Relaxed structures: P63/mmc AuSn(10-11) on Pm-3m ScPt(111)

4 cells of AuSn(10-11) on 6 of ScPt(111), with [01-1-1] along [10-1]; the film is strained by −0.2% and −3.9% in the plane and +3.0% along its normal. The learned potential PET-MAD placed the film on the substrate, for up to three pairs of terminations. DFT then relaxed up to 6 Å on each side of the interface, with the rest of the substrate held and the rest of the film rigid, and the same atoms of each slab alone.

The interface (32 Au, 42 Pt, 42 Sc and 32 Sn atoms), relaxed in r2SCAN+rVV10:
148
Lattice="-9.2831 0 0 2.3208 -12.0591 0 0 0 38.4" pbc="T T F"
Pt -4.644 -10.725 7.09
Pt -0.003 -10.725 7.09
Pt -6.965 -6.706 7.09
Pt -2.324 -6.706 7.09
Pt -4.644 -2.686 7.09
Pt -0.003 -2.686 7.09
Sc -4.646 -8.045 7.546
Sc -0.004 -8.045 7.546
Sc -6.967 -4.026 7.546
Sc -2.325 -4.026 7.546
Sc -4.646 -0.006 7.546
Sc -0.004 -0.006 7.546
Pt -6.968 -9.384 8.742
Pt -2.327 -9.384 8.742
Pt -4.647 -5.364 8.742
Pt -0.006 -5.364 8.742
Pt -6.968 -1.345 8.742
Pt -2.327 -1.345 8.742
Sc -4.646 -10.723 9.579
Sc -0.005 -10.723 9.579
Sc -6.967 -6.703 9.579
Sc -2.326 -6.703 9.579
Sc -4.646 -2.683 9.579
Sc -0.005 -2.683 9.579
Pt -4.647 -8.04 10.445
Pt -0.005 -8.04 10.445
Pt -6.968 -4.021 10.445
Pt -2.326 -4.021 10.445
Pt -4.647 -0.001 10.445
Pt -0.005 -0.001 10.445
Sc -6.965 -9.382 11.459
Sc -2.323 -9.382 11.459
Sc -4.644 -5.362 11.459
Sc -0.002 -5.362 11.459
Sc -6.965 -1.342 11.459
Sc -2.323 -1.342 11.459
Pt -4.641 -10.719 12.384
Pt 0 -10.719 12.384
Pt -6.962 -6.699 12.384
Pt -2.321 -6.699 12.384
Pt -4.641 -2.68 12.384
Pt 0 -2.68 12.384
Sc -4.641 -8.039 13.332
Sc 0 -8.039 13.332
Sc -6.962 -4.02 13.332
Sc -2.321 -4.02 13.332
Sc -4.641 0 13.332
Sc 0 0 13.332
Pt -6.993 -1.3 14.234
Pt -2.298 -1.299 14.23
Pt -2.311 -9.375 14.289
Pt -6.988 -9.318 14.266
Pt -4.63 -5.343 14.274
Pt 0.026 -5.322 14.276
Sc -4.666 -10.721 15.248
Sc 0.012 -10.717 15.222
Sc -6.976 -6.691 15.227
Sc -2.323 -6.705 15.212
Sc -4.668 -2.675 15.161
Sc -0.028 -2.675 15.241
Pt -4.614 -8.105 16.206
Pt -7.024 -4.006 16.212
Pt -2.416 -4.013 16.197
Pt -4.691 -0.039 16.25
Pt 2.312 -12.042 16.327
Pt -0.01 -8.038 16.276
Sc -6.935 -9.35 17.091
Sc -2.313 -9.422 17.071
Sc -4.72 -5.378 17.091
Sc -0.053 -5.347 17.093
Sc -2.331 -1.352 17.06
Sc -7.016 -1.324 17.059
Pt -4.74 -2.71 17.808
Pt 0.052 -10.697 17.922
Pt -2.356 -6.704 17.903
Pt -6.993 -6.643 17.926
Pt -0.116 -2.756 17.978
Pt -4.589 -10.697 18.103
Sc -4.618 -7.997 19.02
Sc -2.525 -4.076 18.994
Sc -7.082 -3.953 19.04
Sc -4.455 -0.086 19.047
Sc -6.916 -11.998 19.116
Sc -0.048 -8.029 19.064
Au -6.835 -1.227 19.802
Au -2.369 -9.48 19.859
Au -6.963 -9.278 19.89
Au -0.241 -5.329 19.95
Au -2.092 -1.43 19.902
Sn -5.058 -5.482 20.643
Au -4.538 -2.765 20.691
Sn 0.073 -10.757 21.097
Sn -4.754 -10.692 21.233
Sn -2.151 -7.048 21.245
Sn -8.838 -2.123 21.443
Sn -7.805 -7.288 21.773
Au -7.49 -4.612 21.786
Au -4.998 -8.027 21.877
Sn -2.045 -3.653 21.966
Sn -4.645 -0.373 22.111
Au 2.214 -11.757 22.708
Au -0.657 -8.762 22.944
Au -6.37 -2.504 23.07
Au -3.614 -5.689 23.167
Au -5.258 -10.106 24.331
Sn -1.837 -1.228 24.319
Sn -2.44 -10.251 24.381
Sn -5.362 -7.339 24.534
Sn -8.228 -4.306 24.456
Au 1.123 -7.158 24.631
Au -1.784 -4.082 24.708
Au -4.725 -1.041 24.794
Sn 1.239 -9.937 24.851
Sn -7.607 -0.739 24.911
Sn -1.635 -6.863 24.965
Sn -4.628 -3.811 24.994
Au -0.663 -11.517 26.252
Au -3.564 -8.502 26.252
Au -6.465 -5.487 26.252
Au -0.083 -2.473 26.252
Sn -5.437 -10.138 27.597
Sn 0.945 -7.123 27.597
Sn -1.956 -4.108 27.597
Sn -4.857 -1.093 27.597
Au 1.02 -9.92 27.893
Au -1.881 -6.905 27.893
Au -4.782 -3.89 27.893
Au -7.683 -0.875 27.893
Sn -1.771 -9.687 28.117
Sn -4.672 -6.672 28.117
Sn -7.573 -3.658 28.117
Sn -1.19 -0.643 28.117
Au -3.602 -11.303 29.457
Au -6.503 -8.288 29.457
Au -0.121 -5.274 29.457
Au -3.022 -2.259 29.457
Sn 0.927 -9.872 30.846
Sn -1.974 -6.857 30.846
Sn -4.875 -3.842 30.846
Sn -7.776 -0.827 30.846
Au -1.761 -9.544 30.943
Au -4.662 -6.53 30.943
Au -7.563 -3.515 30.943
Au -1.181 -0.5 30.943
Sn -4.62 -9.393 31.323
Sn -7.521 -6.379 31.323
Sn -1.139 -3.364 31.323
Sn -4.04 -0.349 31.323

The strained slab of P63/mmc AuSn(10-11) alone (32 Au and 32 Sn atoms), relaxed in r2SCAN+rVV10:
64
Lattice="-9.2831 0 0 2.3208 -12.0591 0 0 0 25.6" pbc="T T F"
Au -4.122 -11.946 7.282
Au -7.022 -8.933 7.281
Au -0.64 -5.918 7.278
Au -3.541 -2.904 7.281
Sn 0.298 -10.541 7.903
Sn -2.604 -7.525 7.902
Sn -5.506 -4.511 7.9
Sn -8.405 -1.496 7.903
Au -2.352 -10.197 8.521
Au -5.255 -7.181 8.522
Au -8.156 -4.167 8.521
Au -1.773 -1.154 8.522
Sn -5.115 -9.986 8.891
Sn 1.266 -6.972 8.888
Sn -1.634 -3.959 8.889
Sn -4.535 -0.943 8.889
Au -7.011 -11.656 10.062
Au -0.629 -8.641 10.063
Au -3.527 -5.63 10.063
Au -6.428 -2.614 10.062
Sn -2.508 -10.286 11.393
Sn -5.408 -7.272 11.393
Sn -8.31 -4.257 11.392
Sn -1.928 -1.242 11.392
Au -5.34 -10.056 11.753
Au 1.043 -7.041 11.752
Au -1.86 -4.025 11.753
Au -4.761 -1.011 11.752
Sn 1.139 -9.832 11.976
Sn -1.76 -6.817 11.978
Sn -4.662 -3.803 11.976
Sn -7.564 -0.789 11.975
Au -0.7 -11.506 13.287
Au -3.601 -8.491 13.287
Au -6.502 -5.477 13.287
Au -0.12 -2.462 13.287
Sn -5.474 -10.127 14.631
Sn 0.908 -7.112 14.631
Sn -1.993 -4.097 14.631
Sn -4.894 -1.083 14.631
Au 0.983 -9.909 14.928
Au -1.918 -6.894 14.928
Au -4.819 -3.879 14.928
Au -7.72 -0.865 14.928
Sn -1.808 -9.676 15.151
Sn -4.709 -6.662 15.151
Sn -7.609 -3.647 15.151
Sn -1.227 -0.632 15.151
Au -3.639 -11.292 16.491
Au -6.54 -8.278 16.491
Au -0.158 -5.263 16.491
Au -3.059 -2.248 16.491
Sn 0.89 -9.861 17.881
Sn -2.011 -6.846 17.881
Sn -4.912 -3.831 17.881
Sn -7.813 -0.816 17.881
Au -1.798 -9.534 17.977
Au -4.699 -6.519 17.977
Au -7.6 -3.504 17.977
Au -1.218 -0.489 17.977
Sn -4.657 -9.383 18.358
Sn -7.558 -6.368 18.358
Sn -1.175 -3.353 18.358
Sn -4.077 -0.338 18.358

The interface (32 Au, 42 Pt, 42 Sc and 32 Sn atoms), relaxed in r2SCAN+rVV10:
148
Lattice="-9.2831 0 0 2.3208 -12.0591 0 0 0 38.4" pbc="T T F"
Sc -6.961 -9.381 7.064
Sc -2.319 -9.381 7.064
Sc -4.64 -5.361 7.064
Sc 0.001 -5.361 7.064
Sc -6.961 -1.341 7.064
Sc -2.319 -1.341 7.064
Pt -4.642 -10.723 7.978
Pt -0.001 -10.723 7.978
Pt -6.963 -6.703 7.978
Pt -2.322 -6.703 7.978
Pt -4.642 -2.684 7.978
Pt -0.001 -2.684 7.978
Sc -4.639 -8.042 8.813
Sc 0.002 -8.042 8.813
Sc -6.96 -4.023 8.813
Sc -2.318 -4.023 8.813
Sc -9.281 -0.003 8.813
Sc -4.639 -0.003 8.813
Pt -6.96 -9.382 9.753
Pt -2.319 -9.382 9.753
Pt -4.64 -5.362 9.753
Pt 0.002 -5.362 9.753
Pt -6.96 -1.343 9.753
Pt -2.319 -1.343 9.753
Sc -4.639 -10.721 10.736
Sc 0.002 -10.721 10.736
Sc -6.96 -6.702 10.736
Sc -2.318 -6.702 10.736
Sc -4.639 -2.682 10.736
Sc 0.002 -2.682 10.736
Pt -4.641 -8.04 11.618
Pt 0 -8.04 11.618
Pt -6.962 -4.02 11.618
Pt -2.321 -4.02 11.618
Pt -4.641 0 11.618
Pt 0 0 11.618
Sc -6.962 -9.379 12.583
Sc -2.321 -9.379 12.583
Sc -4.641 -5.36 12.583
Sc 0 -5.36 12.583
Sc -6.962 -1.34 12.583
Sc -2.321 -1.34 12.583
Pt -4.641 -10.719 13.53
Pt 0 -10.719 13.53
Pt -6.962 -6.699 13.53
Pt -2.321 -6.699 13.53
Pt -4.641 -2.68 13.53
Pt 0 -2.68 13.53
Sc 2.32 -12.052 14.499
Sc -4.647 -8.047 14.459
Sc 0.001 -8.047 14.467
Sc -6.954 -4.017 14.489
Sc -2.315 -4.01 14.468
Sc -4.656 -0.001 14.468
Pt -6.999 -9.388 15.525
Pt -2.331 -9.408 15.518
Pt -4.615 -5.339 15.486
Pt 0.042 -5.346 15.484
Pt -6.998 -1.352 15.489
Pt -2.315 -1.345 15.493
Sc -0.021 -10.731 16.338
Sc -6.94 -6.715 16.325
Sc -2.291 -6.692 16.285
Sc -4.636 -2.695 16.341
Sc 0.008 -2.675 16.348
Sc -4.654 -10.7 16.385
Pt -4.569 -7.989 17.14
Pt -0.051 -8.062 17.173
Pt -6.889 -4.089 17.233
Pt -2.293 -4.027 17.182
Pt -4.716 -0.022 17.173
Pt -6.962 -11.995 17.262
Sc -2.283 -9.455 18.439
Sc -6.882 -9.261 18.426
Sc -4.492 -5.373 18.434
Sc 0.02 -5.359 18.374
Sc -6.944 -1.438 18.373
Sc -2.43 -1.338 18.388
Pt -2.174 -6.84 18.914
Pt -6.834 -6.497 18.942
Pt -0.134 -2.588 18.919
Pt -4.699 -10.894 19.041
Pt 0.241 -10.761 18.971
Pt -4.667 -2.725 18.997
Au -2.192 -12.011 20.011
Au -4.632 -8.132 19.951
Au 0.237 -7.969 19.999
Au -2.268 -4.099 20.062
Au -7.282 -3.883 20.081
Sn -9.244 -0.09 20.117
Au -6.774 -0.924 21.391
Sn -0.556 -10.169 21.5
Sn -2.834 -6.595 21.506
Sn -5.018 -3.759 21.53
Au -6.923 -9.801 21.609
Sn -6.814 -7.067 21.638
Sn -4.053 -10.242 21.739
Sn -0.061 -5.007 21.759
Au -0.72 -2.213 21.791
Sn -3.329 -1.475 21.945
Au -7.572 -2.985 22.972
Au 0.923 -11.795 23.216
Au -2.06 -8.65 23.156
Au -4.818 -5.798 23.251
Sn -6.051 -1.103 24.31
Sn -6.56 -10.114 24.397
Sn -0.207 -7.098 24.387
Sn -3.058 -4.069 24.487
Au -3.763 -10.391 24.633
Au -6.69 -7.356 24.633
Au -0.252 -4.311 24.592
Au -3.227 -1.264 24.762
Sn -0.322 -1.594 24.98
Sn -0.969 -10.577 25.059
Sn -3.869 -7.649 25.127
Sn -6.746 -4.604 25.098
Au -5.452 -11.918 26.296
Au 0.93 -8.904 26.296
Au -1.971 -5.889 26.296
Au -4.872 -2.874 26.296
Sn -3.579 -10.283 27.64
Sn -6.48 -7.268 27.64
Sn -0.098 -4.253 27.64
Sn -2.999 -1.238 27.64
Au -0.753 -10.501 27.937
Au -3.654 -7.486 27.937
Au -6.555 -4.471 27.937
Au -0.173 -1.457 27.937
Sn 2.038 -10.733 28.16
Sn -0.863 -7.719 28.16
Sn -3.764 -4.704 28.16
Sn -6.665 -1.689 28.16
Au -5.414 -9.117 29.501
Au 0.968 -6.103 29.501
Au -1.933 -3.088 29.501
Au -4.833 -0.073 29.501
Sn -0.66 -10.549 30.89
Sn -3.561 -7.534 30.89
Sn -6.462 -4.519 30.89
Sn -0.08 -1.505 30.89
Au 2.028 -10.876 30.986
Au -0.873 -7.861 30.986
Au -3.774 -4.847 30.986
Au -6.675 -1.832 30.986
Sn -4.396 -11.027 31.367
Sn -7.297 -8.012 31.367
Sn -0.915 -4.998 31.367
Sn -3.816 -1.983 31.367

The interface (32 Au, 42 Pt, 42 Sc and 32 Sn atoms), relaxed in r2SCAN+rVV10:
148
Lattice="-9.2831 0 0 2.3208 -12.0591 0 0 0 38.4" pbc="T T F"
Sc -6.961 -9.381 6.84
Sc -2.319 -9.381 6.84
Sc -4.64 -5.361 6.84
Sc 0.001 -5.361 6.84
Sc -6.961 -1.341 6.84
Sc -2.319 -1.341 6.84
Pt -4.642 -10.723 7.754
Pt -0.001 -10.723 7.754
Pt -6.963 -6.703 7.754
Pt -2.322 -6.703 7.754
Pt -4.642 -2.684 7.754
Pt -0.001 -2.684 7.754
Sc -4.639 -8.042 8.59
Sc 0.002 -8.042 8.59
Sc -6.96 -4.023 8.59
Sc -2.318 -4.023 8.59
Sc -9.281 -0.003 8.59
Sc -4.639 -0.003 8.59
Pt -6.96 -9.382 9.529
Pt -2.319 -9.382 9.529
Pt -4.64 -5.362 9.529
Pt 0.002 -5.362 9.529
Pt -6.96 -1.343 9.529
Pt -2.319 -1.343 9.529
Sc -4.639 -10.721 10.512
Sc 0.002 -10.721 10.512
Sc -6.96 -6.702 10.512
Sc -2.318 -6.702 10.512
Sc -4.639 -2.682 10.512
Sc 0.002 -2.682 10.512
Pt -4.641 -8.04 11.394
Pt 0 -8.04 11.394
Pt -6.962 -4.02 11.394
Pt -2.321 -4.02 11.394
Pt -4.641 0 11.394
Pt 0 0 11.394
Sc -6.962 -9.379 12.359
Sc -2.321 -9.379 12.359
Sc -4.641 -5.36 12.359
Sc 0 -5.36 12.359
Sc -6.962 -1.34 12.359
Sc -2.321 -1.34 12.359
Pt -4.641 -10.719 13.307
Pt 0 -10.719 13.307
Pt -6.962 -6.699 13.307
Pt -2.321 -6.699 13.307
Pt -4.641 -2.68 13.307
Pt 0 -2.68 13.307
Sc -4.634 -0.016 14.219
Sc -4.633 -8.033 14.259
Sc 0.004 -8.011 14.292
Sc -7.013 -4.024 14.3
Sc -2.34 -4.028 14.268
Sc -9.263 -0.01 14.265
Pt -6.877 -9.408 15.18
Pt -2.211 -9.4 15.211
Pt -2.255 -1.353 15.203
Pt -4.749 -5.437 15.258
Pt -0.101 -5.279 15.326
Pt -7.032 -1.362 15.268
Sc -4.581 -10.734 16.068
Sc 0.107 -10.732 16.105
Sc -7.089 -6.663 16.126
Sc -4.681 -2.717 16.053
Sc -2.381 -6.718 16.178
Sc -0.026 -2.625 16.184
Pt -4.368 -0.086 16.862
Pt -4.629 -8.103 16.971
Pt -2.494 -4.077 16.973
Pt -6.862 -11.998 17.084
Pt -0.148 -7.99 17.071
Pt -7.015 -4.008 17.073
Sc -2.295 -9.664 18.049
Sc -7.029 -9.232 17.98
Sc -4.888 -5.613 18.131
Sc -6.593 -1.042 18.093
Sc -0.233 -5.094 18.207
Sc -2.264 -1.543 18.282
Pt -4.666 -3.032 18.633
Pt -4.837 -10.408 18.721
Pt 0.103 -10.894 18.778
Pt -2.464 -7.069 18.837
Pt -7.478 -6.684 18.771
Pt 0.399 -2.328 18.795
Sn -6.857 -11.796 20.046
Sn -0.172 -8.384 20.008
Sn -6.546 -2.75 20.547
Sn -3.903 -8.787 20.696
Sn -3.168 -5.234 20.655
Au -6.605 -8.751 20.838
Sn -1.267 -11.86 20.888
Au -3.919 -11.823 20.887
Au -3.297 -2.459 20.916
Au -0.302 -5.79 20.955
Sn -0.667 -3.098 21.095
Sn -6.779 -5.94 21.179
Au 0.623 -10.209 22.154
Au -8.203 -1.166 22.291
Au -2.206 -7.293 22.379
Au -5.078 -4.164 22.46
Sn -6.829 -8.681 23.646
Sn -3.913 -11.676 23.654
Sn -0.393 -5.618 23.745
Sn -3.261 -2.523 23.727
Au -3.981 -8.904 23.794
Au -1.043 -11.814 23.852
Au -0.434 -2.813 23.945
Au -6.802 -5.871 23.972
Sn 1.721 -12.042 24.209
Sn -1.134 -9.095 24.224
Sn -4.004 -6.123 24.264
Sn -6.948 -3.038 24.274
Au -5.666 -10.399 25.521
Au 0.716 -7.385 25.521
Au -2.185 -4.37 25.521
Au -5.086 -1.355 25.521
Sn -0.885 -11.784 26.837
Sn -3.786 -8.769 26.837
Sn -6.687 -5.754 26.837
Sn -0.305 -2.739 26.837
Au 1.928 -12.002 27.11
Au -0.973 -8.987 27.11
Au -3.874 -5.973 27.11
Au -6.775 -2.958 27.11
Sn -7.439 -9.196 27.407
Sn -1.057 -6.181 27.407
Sn -3.958 -3.166 27.407
Sn -6.859 -0.152 27.407
Au -2.684 -10.59 28.754
Au -5.585 -7.575 28.754
Au 0.797 -4.56 28.754
Au -2.104 -1.546 28.754
Sn 2.1 -11.89 29.945
Sn -0.801 -8.876 29.945
Sn -3.702 -5.861 29.945
Sn -6.602 -2.846 29.945
Au -7.315 -9.139 30.348
Au -0.933 -6.125 30.348
Au -3.834 -3.11 30.348
Au -6.735 -0.095 30.348
Sn -4.618 -9.466 30.761
Sn -7.519 -6.451 30.761
Sn -1.137 -3.437 30.761
Sn -4.038 -0.422 30.761
Au 0.154 -10.848 31.582
Au -2.747 -7.834 31.582
Au -5.648 -4.819 31.582
Au -8.549 -1.804 31.582

The strained slab of P63/mmc AuSn(10-11) alone (32 Au and 32 Sn atoms), relaxed in r2SCAN+rVV10:
64
Lattice="-9.2831 0 0 2.3208 -12.0591 0 0 0 25.6" pbc="T T F"
Sn -6.701 -11.266 7.218
Sn -0.32 -8.253 7.223
Sn -3.226 -5.239 7.221
Sn -6.13 -2.24 7.227
Au -3.863 -11.445 7.648
Au -6.765 -8.415 7.648
Au -0.387 -5.404 7.649
Au -3.291 -2.393 7.648
Sn -1.175 -11.771 7.769
Sn -4.079 -8.763 7.772
Sn -6.981 -5.732 7.766
Sn -0.602 -2.723 7.769
Au 0.699 -10.178 9.059
Au -2.207 -7.164 9.057
Au -5.103 -4.151 9.071
Au -8.01 -1.13 9.061
Sn -3.852 -11.588 10.442
Sn -6.753 -8.573 10.442
Sn -0.372 -5.558 10.442
Sn -3.27 -2.54 10.443
Au -1.052 -11.827 10.663
Au -3.953 -8.815 10.663
Au -6.856 -5.8 10.662
Au -0.472 -2.784 10.663
Sn 1.763 -12.049 10.955
Sn -1.136 -9.034 10.951
Sn -4.037 -6.023 10.956
Sn -6.94 -3.005 10.954
Au -5.654 -10.393 12.303
Au 0.728 -7.378 12.303
Au -2.173 -4.364 12.303
Au -5.074 -1.349 12.303
Sn -0.873 -11.778 13.619
Sn -3.774 -8.763 13.619
Sn -6.675 -5.748 13.619
Sn -0.293 -2.733 13.619
Au 1.941 -11.996 13.891
Au -0.96 -8.981 13.891
Au -3.861 -5.966 13.891
Au -6.762 -2.952 13.891
Sn -7.427 -9.19 14.188
Sn -1.045 -6.175 14.188
Sn -3.946 -3.16 14.188
Sn -6.847 -0.145 14.188
Au -2.671 -10.584 15.535
Au -5.572 -7.569 15.535
Au 0.81 -4.554 15.535
Au -2.091 -1.539 15.535
Sn 2.113 -11.884 16.726
Sn -0.788 -8.869 16.726
Sn -3.689 -5.855 16.726
Sn -6.59 -2.84 16.726
Au -7.303 -9.133 17.13
Au -0.92 -6.118 17.13
Au -3.821 -3.104 17.13
Au -6.722 -0.089 17.13
Sn -4.606 -9.46 17.542
Sn -7.507 -6.445 17.542
Sn -1.125 -3.431 17.542
Sn -4.026 -0.416 17.542
Au 0.166 -10.842 18.363
Au -2.735 -7.828 18.363
Au -5.636 -4.813 18.363
Au -8.536 -1.798 18.363
